Relaxed structures from a DFT study of Ru on Ta's site at the 1/2⟨111⟩ screw dislocation in Ta (Im-3m)

They can include metastable forms and reference structures, such as a clean host or a free molecule. Learned potentials proposed many of the starting structures, and made any amorphous part.

The defect in the dipole's cell (RuTa404), relaxed in PBEsol with the first 222 atoms held:
405
Lattice="20.1175 -20.9409 1.3583 20.1175 20.9409 -1.3583 0 0 8.5265" pbc="T T T"
Ta 20.804 17.443 -1.094
Ta 27.516 10.471 -0.531
Ta 15.443 8.143 -0.408
Ta 23.479 8.151 -0.363
Ta 15.443 12.799 -0.393
Ta 23.48 12.792 -0.355
Ta 19.458 5.823 -0.274
Ta 19.456 10.471 -0.34
Ta 23.482 3.508 -0.218
Ta 19.46 15.12 -0.248
Ta 19.476 1.164 -0.065
Ta 19.476 19.778 -0.01
Ta 10.098 3.543 0.249
Ta 4.705 -1.177 0.336
Ta 30.21 1.193 0.26
Ta 30.211 5.833 0.265
Ta 36.921 -1.159 0.41
Ta 11.452 -3.509 0.509
Ta 14.115 5.815 0.529
Ta 26.17 8.152 0.489
Ta 14.104 10.471 0.475
Ta 26.17 12.791 0.496
Ta 26.166 3.521 0.641
Ta 18.118 8.146 0.607
Ta 22.138 10.472 0.596
Ta 18.118 12.797 0.62
Ta 8.746 1.156 0.714
Ta 32.955 1.214 0.72
Ta 22.137 5.828 0.661
Ta 22.138 15.115 0.682
Ta 31.557 -5.825 0.795
Ta 18.129 3.491 0.756
Ta 18.13 17.451 0.797
Ta 7.401 -5.836 0.891
Ta 14.124 1.143 0.868
Ta 22.152 1.173 0.875
Ta 3.366 -3.504 1.169
Ta 35.57 -3.484 1.158
Ta 7.351 -1.213 1.179
Ta 31.56 -1.156 1.185
Ta 28.863 8.154 1.301
Ta 28.854 3.51 1.389
Ta 12.771 8.145 1.365
Ta 12.771 12.797 1.38
Ta 12.771 3.489 1.484
Ta 24.823 5.833 1.543
Ta 16.779 10.472 1.513
Ta 24.824 10.471 1.48
Ta 10.095 -5.832 1.634
Ta 30.208 -3.543 1.65
Ta 10.096 -1.192 1.639
Ta 16.785 5.818 1.579
Ta 20.797 8.15 1.568
Ta 20.796 12.794 1.581
Ta 16.786 15.125 1.607
Ta 24.825 15.109 1.56
Ta 20.803 3.499 1.711
Ta 20.804 17.443 1.748
Ta 16.803 1.158 1.829
Ta 24.821 1.179 1.782
Ta 34.231 -5.815 1.916
Ta 6.049 -3.521 2.023
Ta 31.567 3.509 1.977
Ta 12.84 -1.213 2.105
Ta 28.862 -1.151 2.151
Ta 11.442 5.825 2.249
Ta 2.035 -1.172 2.281
Ta 34.24 -1.143 2.297
Ta 27.516 10.471 2.311
Ta 27.517 5.838 2.362
Ta 15.443 8.143 2.435
Ta 15.443 12.799 2.449
Ta 23.479 8.151 2.48
Ta 19.456 10.471 2.502
Ta 23.48 12.792 2.488
Ta 11.444 1.152 2.59
Ta 27.466 1.213 2.636
Ta 15.453 3.483 2.594
Ta 23.482 3.508 2.624
Ta 19.458 5.823 2.568
Ta 19.46 15.12 2.594
Ta 8.746 -8.153 2.663
Ta 8.739 -3.509 2.764
Ta 19.476 1.164 2.777
Ta 19.476 19.778 2.833
Ta 32.885 -3.49 2.888
Ta 30.21 1.193 3.102
Ta 10.098 3.543 3.091
Ta 30.211 5.833 3.107
Ta 4.705 -1.177 3.178
Ta 36.921 -1.159 3.252
Ta 26.17 8.152 3.331
Ta 14.104 10.471 3.317
Ta 26.17 12.791 3.339
Ta 11.452 -3.509 3.352
Ta 14.115 5.815 3.371
Ta 18.118 8.146 3.449
Ta 22.138 10.472 3.438
Ta 26.166 3.521 3.483
Ta 22.137 5.828 3.503
Ta 18.118 12.796 3.462
Ta 22.138 15.115 3.524
Ta 31.557 -5.825 3.637
Ta 8.746 1.156 3.556
Ta 32.955 1.214 3.562
Ta 18.129 3.491 3.598
Ta 18.13 17.451 3.639
Ta 7.401 -5.836 3.733
Ta 14.124 1.143 3.71
Ta 22.152 1.173 3.717
Ta 3.366 -3.504 4.011
Ta 35.569 -3.484 4
Ta 7.351 -1.213 4.021
Ta 31.56 -1.156 4.027
Ta 28.863 8.154 4.143
Ta 28.854 3.51 4.232
Ta 12.771 8.145 4.207
Ta 12.771 12.797 4.222
Ta 12.771 3.489 4.326
Ta 24.824 10.471 4.322
Ta 16.785 5.818 4.422
Ta 24.823 5.833 4.386
Ta 20.797 8.15 4.41
Ta 16.779 10.472 4.355
Ta 20.796 12.794 4.423
Ta 16.786 15.125 4.449
Ta 24.825 15.109 4.402
Ta 10.095 -5.832 4.476
Ta 30.208 -3.543 4.492
Ta 10.096 -1.192 4.481
Ta 24.821 1.179 4.624
Ta 20.803 3.499 4.553
Ta 20.804 17.443 4.59
Ta 16.803 1.158 4.671
Ta 34.231 -5.815 4.759
Ta 31.567 3.509 4.819
Ta 6.049 -3.521 4.865
Ta 12.84 -1.213 4.947
Ta 28.862 -1.152 4.993
Ta 2.035 -1.172 5.123
Ta 34.24 -1.143 5.139
Ta 11.441 5.825 5.091
Ta 27.517 5.837 5.204
Ta 27.516 10.471 5.153
Ta 15.443 8.143 5.277
Ta 23.479 8.151 5.322
Ta 19.456 10.471 5.344
Ta 15.443 12.799 5.292
Ta 23.48 12.792 5.33
Ta 11.444 1.152 5.432
Ta 15.453 3.483 5.436
Ta 19.458 5.823 5.41
Ta 19.46 15.12 5.436
Ta 8.746 -8.153 5.505
Ta 27.466 1.213 5.478
Ta 23.482 3.508 5.466
Ta 8.739 -3.509 5.606
Ta 19.476 1.164 5.619
Ta 32.885 -3.489 5.73
Ta 19.476 19.778 5.675
Ta 30.21 1.193 5.944
Ta 10.098 3.543 5.934
Ta 30.211 5.833 5.949
Ta 4.705 -1.177 6.02
Ta 36.921 -1.159 6.094
Ta 11.452 -3.509 6.194
Ta 14.115 5.815 6.213
Ta 26.17 8.152 6.173
Ta 14.104 10.471 6.159
Ta 26.17 12.791 6.181
Ta 26.166 3.521 6.325
Ta 22.137 5.828 6.345
Ta 18.118 8.146 6.291
Ta 22.138 10.472 6.28
Ta 18.118 12.796 6.304
Ta 8.746 1.156 6.398
Ta 32.955 1.214 6.405
Ta 18.129 3.491 6.441
Ta 22.138 15.115 6.365
Ta 31.557 -5.825 6.479
Ta 18.13 17.451 6.481
Ta 7.401 -5.836 6.575
Ta 14.124 1.143 6.553
Ta 22.152 1.173 6.559
Ta 35.569 -3.484 6.842
Ta 3.366 -3.504 6.854
Ta 7.351 -1.213 6.863
Ta 31.56 -1.156 6.869
Ta 12.771 8.145 7.049
Ta 28.863 8.154 6.985
Ta 28.854 3.51 7.073
Ta 12.771 12.797 7.063
Ta 12.771 3.489 7.168
Ta 24.823 5.833 7.227
Ta 16.779 10.472 7.197
Ta 24.824 10.471 7.163
Ta 24.825 15.109 7.244
Ta 10.095 -5.832 7.318
Ta 30.208 -3.543 7.334
Ta 10.096 -1.192 7.323
Ta 16.785 5.818 7.263
Ta 20.797 8.15 7.252
Ta 20.796 12.794 7.264
Ta 16.786 15.125 7.291
Ta 20.803 3.499 7.395
Ta 16.803 1.158 7.513
Ta 24.821 1.179 7.466
Ta 34.231 -5.815 7.6
Ta 6.049 -3.521 7.707
Ta 31.567 3.509 7.661
Ta 12.839 -1.213 7.789
Ta 28.862 -1.152 7.835
Ta 11.442 5.825 7.933
Ta 2.035 -1.172 7.965
Ta 34.24 -1.143 7.981
Ta 27.517 5.838 8.046
Ta 8.746 -8.153 8.347
Ta 11.444 1.152 8.274
Ta 27.466 1.213 8.32
Ta 15.453 3.483 8.277
Ta 8.739 -3.509 8.448
Ta 32.885 -3.489 8.572
Ta 11.428 10.471 -0.602
Ta 34.257 3.522 -0.125
Ta 6.072 5.818 -0.013
Ta 15.486 -1.181 0.116
Ta 10.093 8.146 0.262
Ta 27.535 -3.49 0.415
Ta 27.53 -8.145 0.531
Ta 11.443 -8.153 0.599
Ta 4.734 3.491 0.744
Ta 18.155 -1.173 1.023
Ta 26.181 -1.144 1.031
Ta 32.908 5.839 1.009
Ta 22.175 -3.494 1.146
Ta 8.746 5.827 1.104
Ta 18.167 -15.112 1.21
Ta 18.169 -5.829 1.231
Ta 22.18 -12.781 1.288
Ta 18.183 -10.471 1.311
Ta 22.18 -8.159 1.301
Ta 14.141 -3.521 1.257
Ta 14.138 -12.788 1.406
Ta 26.201 -10.47 1.414
Ta 14.138 -8.152 1.414
Ta 26.188 -5.818 1.373
Ta 3.385 1.162 1.49
Ta 10.097 -10.47 1.63
Ta 30.21 -8.145 1.635
Ta 35.602 1.18 1.562
Ta 20.83 -19.773 1.909
Ta 7.419 3.492 1.854
Ta 20.83 -1.167 1.965
Ta 16.823 -17.435 2.083
Ta 20.847 -15.108 2.148
Ta 16.824 -3.508 2.113
Ta 31.563 8.155 2.079
Ta 20.849 -5.833 2.174
Ta 24.85 -3.488 2.15
Ta 11.428 10.471 2.24
Ta 16.832 -12.782 2.254
Ta 24.852 -12.795 2.293
Ta 20.849 -10.47 2.279
Ta 16.834 -8.159 2.263
Ta 24.851 -8.146 2.307
Ta 12.796 -10.47 2.433
Ta 12.791 -5.839 2.38
Ta 6.065 1.145 2.444
Ta 28.874 -10.47 2.495
Ta 28.861 -5.826 2.493
Ta 38.273 1.176 2.459
Ta 34.259 3.525 2.718
Ta 6.069 5.82 2.826
Ta 23.502 -1.16 2.913
Ta 19.501 -17.433 2.992
Ta 19.503 -3.507 3.029
Ta 15.486 -1.181 2.958
Ta 23.51 -15.107 3.146
Ta 19.502 -12.804 3.144
Ta 10.091 8.146 3.104
Ta 15.488 -15.103 3.179
Ta 23.539 -10.47 3.21
Ta 19.502 -8.138 3.155
Ta 15.489 -5.837 3.196
Ta 23.512 -5.833 3.172
Ta 15.5 -10.47 3.271
Ta 27.533 -3.49 3.258
Ta 27.528 -12.793 3.36
Ta 11.445 -8.154 3.442
Ta 27.527 -8.148 3.375
Ta 4.734 3.491 3.587
Ta 32.908 5.839 3.85
Ta 22.174 -17.441 3.947
Ta 18.156 -1.175 3.865
Ta 26.181 -1.144 3.873
Ta 8.745 5.827 3.945
Ta 22.175 -3.499 3.987
Ta 18.173 -15.104 4.06
Ta 22.161 -12.745 4.138
Ta 18.174 -5.837 4.08
Ta 14.143 -3.523 4.1
Ta 14.143 -12.787 4.246
Ta 18.226 -10.47 4.163
Ta 22.161 -8.196 4.151
Ta 26.186 -5.819 4.213
Ta 26.191 -10.471 4.264
Ta 14.143 -8.154 4.254
Ta 3.384 1.163 4.332
Ta 35.602 1.179 4.404
Ta 10.096 -10.47 4.472
Ta 30.208 -8.146 4.477
Ta 7.419 3.493 4.695
Ta 20.83 -19.772 4.751
Ta 20.83 -1.169 4.807
Ta 16.825 -17.431 4.927
Ta 31.563 8.154 4.921
Ta 20.847 -15.097 4.99
Ta 20.847 -5.843 5.016
Ta 16.827 -3.512 4.956
Ta 24.851 -3.488 4.993
Ta 16.844 -12.78 5.096
Ta 24.846 -12.788 5.134
Ru 20.845 -10.47 5.083
Ta 16.845 -8.161 5.104
Ta 24.845 -8.153 5.148
Ta 11.428 10.471 5.083
Ta 12.792 -5.839 5.221
Ta 12.795 -10.47 5.275
Ta 28.868 -10.47 5.338
Ta 28.86 -5.827 5.334
Ta 6.065 1.145 5.287
Ta 38.272 1.176 5.301
Ta 34.26 3.523 5.559
Ta 6.068 5.82 5.669
Ta 19.503 -17.433 5.835
Ta 15.486 -1.18 5.801
Ta 23.501 -1.161 5.755
Ta 19.504 -3.507 5.871
Ta 10.092 8.147 5.946
Ta 15.488 -15.103 6.021
Ta 23.514 -15.114 5.978
Ta 19.539 -12.742 5.987
Ta 19.538 -8.2 5.999
Ta 15.489 -5.838 6.038
Ta 23.515 -5.827 6.005
Ta 15.492 -10.47 6.104
Ta 23.471 -10.471 6.052
Ta 27.533 -3.491 6.099
Ta 27.527 -12.794 6.202
Ta 27.527 -8.147 6.216
Ta 11.446 -8.153 6.283
Ta 4.736 3.486 6.43
Ta 18.154 -1.176 6.707
Ta 26.181 -1.144 6.716
Ta 32.908 5.838 6.691
Ta 22.174 -17.442 6.789
Ta 22.175 -3.498 6.829
Ta 8.746 5.828 6.787
Ta 18.176 -15.098 6.893
Ta 18.178 -5.844 6.913
Ta 14.143 -3.522 6.941
Ta 22.194 -12.806 6.98
Ta 18.153 -10.471 7.006
Ta 22.195 -8.135 6.992
Ta 14.143 -12.786 7.089
Ta 26.183 -10.471 7.097
Ta 14.142 -8.155 7.096
Ta 26.184 -5.819 7.055
Ta 3.384 1.161 7.174
Ta 35.602 1.18 7.246
Ta 10.096 -10.47 7.314
Ta 30.209 -8.146 7.319
Ta 7.421 3.491 7.538
Ta 20.829 -19.774 7.592
Ta 20.829 -1.167 7.648
Ta 16.826 -17.43 7.769
Ta 20.842 -15.107 7.831
Ta 16.827 -3.513 7.799
Ta 24.852 -3.484 7.836
Ta 31.56 8.154 7.763
Ta 16.835 -12.788 7.938
Ta 20.846 -10.471 7.885
Ta 16.837 -8.154 7.946
Ta 20.843 -5.834 7.857
Ta 24.854 -12.792 7.975
Ta 24.854 -8.15 7.99
Ta 12.79 -10.47 8.119
Ta 12.792 -5.838 8.063
Ta 6.064 1.145 8.129
Ta 38.271 1.173 8.143
Ta 28.869 -10.47 8.181
Ta 28.861 -5.827 8.176
Ta 23.501 -1.159 8.597
Ta 19.502 -17.438 8.675
Ta 19.503 -3.503 8.711
Ta 23.519 -15.123 8.828
Ta 19.516 -12.779 8.838
Ta 15.483 -15.106 8.862
Ta 23.511 -10.471 8.903
Ta 19.516 -8.163 8.85
Ta 15.485 -5.835 8.879
Ta 23.52 -5.819 8.855
Ta 27.531 -12.796 9.043
Ta 15.482 -10.47 8.954
Ta 22.173 -17.446 9.632

The defect in the perfect supercell (RuTa215), relaxed in PBEsol with the first 36 atoms held:
216
Lattice="21.4369 0 -0.9474 12.0583 20.8855 0 0 0 8.5265" pbc="T T T"
Ta 8.039 9.283 0
Ta 12.058 11.603 0
Ta 24.117 13.924 0
Ta 20.097 16.244 0
Ta 10.719 9.283 0.947
Ta 6.699 11.603 0.947
Ta 18.757 13.924 0.947
Ta 22.777 16.244 0.947
Ta 9.379 6.962 1.895
Ta 9.379 11.603 1.895
Ta 21.437 13.924 1.895
Ta 21.437 18.565 1.895
Ta 8.039 9.283 2.842
Ta 12.058 11.603 2.842
Ta 24.117 13.924 2.842
Ta 20.097 16.244 2.842
Ta 10.719 9.283 3.79
Ta 6.699 11.603 3.79
Ta 18.757 13.924 3.79
Ta 22.777 16.244 3.79
Ta 9.379 6.962 4.737
Ta 9.379 11.603 4.737
Ta 21.437 13.924 4.737
Ta 21.437 18.565 4.737
Ta 8.039 9.283 5.684
Ta 12.058 11.603 5.684
Ta 24.117 13.924 5.684
Ta 20.097 16.244 5.684
Ta 10.719 9.283 6.632
Ta 6.699 11.603 6.632
Ta 18.757 13.924 6.632
Ta 22.777 16.244 6.632
Ta 9.379 6.962 7.579
Ta 9.379 11.603 7.579
Ta 21.437 13.924 7.579
Ta 21.437 18.565 7.579
Ta 21.409 0.049 -0.932
Ta 8.037 0 -0.001
Ta 16.095 0.009 0
Ta 4.007 2.321 -0.001
Ta 12.064 2.321 0.002
Ru 20.096 2.32 -0.001
Ta 8.037 4.642 0
Ta 16.096 4.631 -0.001
Ta 24.099 4.631 -0.001
Ta 20.098 6.94 0
Ta 4.015 6.957 0.001
Ta 12.062 6.96 0
Ta 16.081 9.278 -0.003
Ta 24.114 9.277 0.002
Ta 20.098 11.599 0
Ta 8.04 13.927 -0.001
Ta 16.077 13.924 -0.001
Ta 28.139 16.25 -0.003
Ta 12.057 16.252 0.001
Ta 16.072 18.57 0.001
Ta 24.12 18.567 0
Ta 32.155 18.587 -0.001
Ta 2.662 0.01 0.947
Ta 10.721 0 0.947
Ta 18.784 0.05 0.93
Ta 6.694 2.321 0.944
Ta 14.75 2.321 0.947
Ta 22.722 2.32 0.932
Ta 10.721 4.641 0.948
Ta 18.785 4.592 0.93
Ta 6.696 6.961 0.947
Ta 14.744 6.957 0.946
Ta 22.771 6.952 0.947
Ta 18.759 9.275 0.946
Ta 14.738 11.603 0.948
Ta 22.776 11.6 0.948
Ta 10.718 13.929 0.947
Ta 26.796 13.924 0.947
Ta 14.735 16.249 0.95
Ta 30.816 16.252 0.946
Ta 18.754 18.567 0.947
Ta 26.801 18.57 0.946
Ta 5.352 0.003 1.893
Ta 13.405 0.004 1.895
Ta 9.379 2.32 1.895
Ta 17.405 2.319 1.912
Ta 5.352 4.638 1.893
Ta 13.405 4.638 1.896
Ta 21.442 4.651 1.907
Ta 17.428 6.946 1.884
Ta 25.45 6.958 1.896
Ta 5.357 9.28 1.896
Ta 13.4 9.281 1.893
Ta 21.437 9.274 1.896
Ta 17.418 11.601 1.894
Ta 25.455 11.602 1.896
Ta 13.396 13.927 1.896
Ta 17.415 16.248 1.895
Ta 25.459 16.245 1.893
Ta 13.392 18.575 1.894
Ta 29.485 18.581 1.883
Ta 8.037 0.001 2.841
Ta 16.088 0.003 2.841
Ta 4 2.32 2.832
Ta 12.059 2.321 2.846
Ta 20.097 2.32 2.803
Ta 8.037 4.64 2.841
Ta 16.088 4.637 2.841
Ta 24.108 4.633 2.841
Ta 12.061 6.96 2.841
Ta 20.095 6.951 2.841
Ta 16.081 9.277 2.84
Ta 24.116 9.282 2.846
Ta 20.097 11.601 2.841
Ta 8.039 13.926 2.841
Ta 16.077 13.925 2.842
Ta 12.057 16.253 2.843
Ta 28.14 16.251 2.84
Ta 16.072 18.569 2.843
Ta 24.12 18.566 2.84
Ta 32.152 18.576 2.842
Ta 12.063 20.874 2.858
Ta 2.671 0.008 3.788
Ta 10.718 0 3.79
Ta 18.764 0.014 3.782
Ta 6.692 2.321 3.787
Ta 14.738 2.32 3.797
Ta 22.761 2.32 3.781
Ta 10.718 4.641 3.79
Ta 18.765 4.629 3.781
Ta 6.697 6.96 3.789
Ta 14.74 6.96 3.786
Ta 22.776 6.961 3.798
Ta 18.759 9.28 3.785
Ta 14.739 11.602 3.788
Ta 22.776 11.602 3.79
Ta 10.718 13.927 3.789
Ta 26.798 13.926 3.788
Ta 14.737 16.245 3.793
Ta 30.815 16.248 3.786
Ta 18.756 18.567 3.788
Ta 26.799 18.567 3.786
Ta 5.356 0.001 4.734
Ta 13.401 0.001 4.739
Ta 21.429 0.013 4.744
Ta 9.379 2.321 4.737
Ta 17.433 2.321 4.744
Ta 5.356 4.641 4.734
Ta 13.401 4.641 4.739
Ta 21.43 4.628 4.743
Ta 17.418 6.962 4.728
Ta 5.359 9.282 4.738
Ta 13.398 9.281 4.736
Ta 21.437 9.279 4.74
Ta 17.419 11.602 4.736
Ta 25.455 11.601 4.738
Ta 13.397 13.925 4.738
Ta 17.418 16.245 4.737
Ta 25.457 16.245 4.736
Ta 13.397 18.565 4.744
Ta 29.477 18.566 4.728
Ta 8.039 0 5.684
Ta 16.086 0.008 5.685
Ta 4.019 2.322 5.676
Ta 12.066 2.32 5.686
Ta 20.096 2.322 5.722
Ta 8.039 4.642 5.684
Ta 16.086 4.633 5.685
Ta 24.106 4.638 5.685
Ta 4.017 6.96 5.687
Ta 12.06 6.96 5.685
Ta 20.101 6.951 5.684
Ta 16.079 9.282 5.68
Ta 24.113 9.277 5.686
Ta 20.098 11.6 5.685
Ta 8.04 13.925 5.683
Ta 16.077 13.925 5.685
Ta 12.057 16.247 5.688
Ta 28.137 16.245 5.68
Ta 16.076 18.567 5.687
Ta 24.119 18.567 5.685
Ta 32.157 18.577 5.685
Ta 2.67 0.004 6.631
Ta 10.72 0.002 6.632
Ta 6.699 2.321 6.627
Ta 14.757 2.321 6.641
Ta 10.721 4.64 6.633
Ta 18.753 4.653 6.615
Ta 22.768 6.946 6.642
Ta 6.696 6.961 6.633
Ta 14.745 6.957 6.63
Ta 18.759 9.274 6.63
Ta 14.739 11.602 6.632
Ta 22.777 11.601 6.633
Ta 10.719 13.926 6.633
Ta 26.797 13.925 6.631
Ta 14.734 16.25 6.633
Ta 30.816 16.253 6.63
Ta 18.755 18.567 6.633
Ta 26.803 18.57 6.63
Ta 30.811 20.876 6.617
Ta 5.353 0.004 7.577
Ta 13.406 0.004 7.58
Ta 1.352 2.323 7.56
Ta 9.378 2.321 7.578
Ta 17.472 2.321 7.593
Ta 5.352 4.637 7.578
Ta 13.405 4.638 7.58
Ta 21.41 4.591 7.595
Ta 17.424 6.953 7.579
Ta 5.357 9.281 7.581
Ta 13.401 9.279 7.578
Ta 21.437 9.275 7.58
Ta 17.419 11.6 7.578
Ta 25.456 11.603 7.579
Ta 13.398 13.926 7.58
Ta 17.415 16.246 7.581
Ta 25.459 16.247 7.578
Ta 13.388 18.582 7.589
Ta 29.481 18.575 7.578
